Computed properties of Fr2BaCl4 (I4/mmm)

This crystal was modelled from Fr2PbCl4 (I4/mmm; itself a constructed crystal) by replacing Pb by Ba.

HSE06: hybrid DFT (our DFT code), gave the structure
r2SCAN: meta-GGA DFT (our DFT code), relaxed for itself
r2SCAN+SOC: meta-GGA DFT (our DFT code), relaxed for itself
BLYP+SOC: plane-wave DFT (our DFT code), relaxed for itself

Computing times, on virtual CPUs of a shared Intel Xeon server
Method | k-points | One run
HSE06 (our DFT code) | 4×4×4 | 66 s on 4 CPUs
r2SCAN (our DFT code) | 4×4×4 | 57 s on 1 CPU
BLYP+SOC (our DFT code) | 4×4×4 | 53 s on 2 CPUs
r2SCAN+SOC (our DFT code) | 4×4×4 | 60 s on 2 CPUs
rMS-RPBEl (VASP) | 4×4×4 | not given
HISS (our DFT code) | 3×3×3 | 73 s on 2 CPUs
One run is the wall time to compute the 7-atom cell from scratch, at fixed geometry with those k-points, plus any analysis of its bands, orbitals and charges, which differs between methods. Semilocal runs correct the energies, forces and stresses of HISS (our DFT code) for a coarse k-mesh, and a single run's time leaves them out.

Property | HSE06 | r2SCAN | r2SCAN+SOC | BLYP+SOC
Band gap (eV) | 5.59 | 5.01 | 4.97 | 4.20
Formation energy (eV/atom) | −2.299 | −2.450 | −2.449 | −2.253
Volume per atom (Å³) | 45.77 | 45.30 | 45.26 | 49.33
Harmonic-mean electron mass (m_e) | n/a | 0.426 | 0.427 | n/a
Highest TO phonon at Γ (cm⁻¹) | 214 | 228 | n/a | 193

In HSE06 the gap is direct.

At 0 K, HSE06 finds it unstable, with imaginary vibration at the zone centre (down to 32i cm⁻¹).

The crystal is tetragonal (I4/mmm). Its primitive cell in JSON:
{"lattice_angstrom": [[-5.9792, 0.0, 0.0], [0.0, 5.9792, 0.0], [2.9896, -2.9896, -8.9623]], "species": ["Cl", "Cl", "Cl", "Cl", "Ba", "Fr", "Fr"], "fractional": [[0.0, 0.5, 0.0], [0.5, 0.0, 0.0], [0.8322, 0.8322, 0.6643], [0.1678, 0.1678, 0.3357], [0.0, 0.0, 0.0], [0.6417, 0.6417, 0.2834], [0.3583, 0.3583, 0.7166]]}

Ba has 6 Cl at 2.99 to 3.01 Å.